Sc10Sb5As3Se2 (Pm)

Sc10Sb5As3Se2 was derived from Sc5Sb4Te (I4/m; itself a constructed crystal) by replacing Te by Se, then replacing 37.5% of the Sb by As in an ordered pattern.

We optimised the atoms and lattice with plane-wave r2SCAN, keeping the symmetry. For comparison we relaxed it with the hybrid HSE06 and PBEsol.

Computing times, on virtual CPUs of a shared AMD EPYC server
Method | k-points | One run
r2SCAN | 5×3×3 | 98 s on 2 CPUs
PBEsol | 5×3×3 | 2 min on 1 CPU
r2SCAN+SOC | 5×3×3 | 1.6 min on 6 CPUs
HSE06 | 5×3×3 | 2.3 min on 8 CPUs
HISS | 5×3×3 | 1.9 min on 8 CPUs
One run is the wall time to compute the 20-atom cell from scratch, at fixed geometry with those k-points, plus any analysis of its bands, orbitals and charges, which differs between methods.

HSE06 tends to make a metal's bands too wide and its moments too large, so a GGA is often nearer to measurement. The density of states is a broadened average over interpolated bands, and can be 20% or more from the value at the Fermi level itself.

The crystal is monoclinic (Pm). Its primitive cell in POSCAR format:
Sc10Sb5As3Se2
1.0
0 0 5.7036
-8.9725 -0.0263 0
-0.0263 -8.9766 0
Sc As Sb Se
10 3 5 2
Direct
0 0.0148 0.9974
0.5 0.4992 0.5009
0 0.5843 0.7942
0.5 0.0913 0.3134
0.5 0.9104 0.6884
0 0.3971 0.1906
0 0.7921 0.4011
0.5 0.2909 0.8869
0.5 0.7113 0.1146
0 0.2077 0.6114
0 0.2992 0.8994
0.5 0.7961 0.4052
0.5 0.2041 0.5977
0 0.7046 0.0942
0 0.8982 0.702
0.5 0.3969 0.1969
0.5 0.6037 0.803
0 0.0987 0.3056
0.5 0.0029 0.0002
0 0.4966 0.4967

Property | Method and value
Formation energy (eV/atom) | r2SCAN gives −1.413, HSE06 gives −1.400, PBEsol gives −1.250
Volume per atom (Å³) | r2SCAN gives 22.97, HSE06 gives 22.79, PBEsol gives 22.09
Density of states within 0.4 eV of E_F (states/eV per atom) | r2SCAN gives 0.30, HSE06 gives 0.24, PBEsol gives 0.31

It has no band gap in r2SCAN, and the states at the Fermi level are mainly Sc d. It has none in HSE06 or HISS either.

At 0 K, the machine-learned potential PET-OMAD-S finds no imaginary vibration in a supercell of 40 atoms. Its r2SCAN energy of mixing from Sc5Sb4Se and Sc5As4Se in the I4/m structure is +25 meV/atom.